Hexagonal LaHf3Bi5 from first principles

The formula and the starting structure were drawn at random, so another structure may well be more stable.

How was it computed?
The geometry is from PBE (VASP, 450 eV cutoff) under symmetry constraints. Values from the machine-learned potential PET-OMat-S follow a separate relaxation.

Computing times, on virtual CPUs of a shared server
Method | k-points | One run
PBE (VASP) | 4×4×7 | 3.5 min on 2 CPUs
PET-OMat-S | n/a | under 1 s on 1 CPU
One run is the wall time to compute the 9-atom cell from scratch, at fixed geometry with those k-points, plus any analysis of its bands, orbitals and charges, which differs between methods.

A machine-learned potential finds that this structure, once disturbed, distorts and gains at least 443 meV per atom. The density of states is a broadened average over interpolated bands, and can be 20% or more from the value at the Fermi level itself.

Where are the atoms?
The crystal is hexagonal (P-62m). Its primitive cell in POSCAR format:
LaHf3Bi5
1.0
9.5712 0 0
-4.7856 8.2889 0
0 0 4.625
La Hf Bi
1 3 5
Direct
0 0 0.5
0.5883 0 0.5
0.4117 0.4117 0.5
0 0.5883 0.5
0.6667 0.3333 0.5
0.7559 0 0
0.2441 0.2441 0
0.3333 0.6667 0.5
0 0.7559 0

What does the calculation predict?
Formation energy (eV/atom): PBE gives 0.271, PET-OMat-S gives 0.312
Volume per atom (Å³): PBE gives 40.77, PET-OMat-S gives 40.83
Density of states at E_F (states/eV per atom): PBE gives 0.53

It has no band gap in PBE, and the states at the Fermi level are mainly Hf d and Bi p.

What is known of its stability?
At 0 K, PET-OMat-S finds almost no stiffness against one strain. In PBE it is unstable against its elements.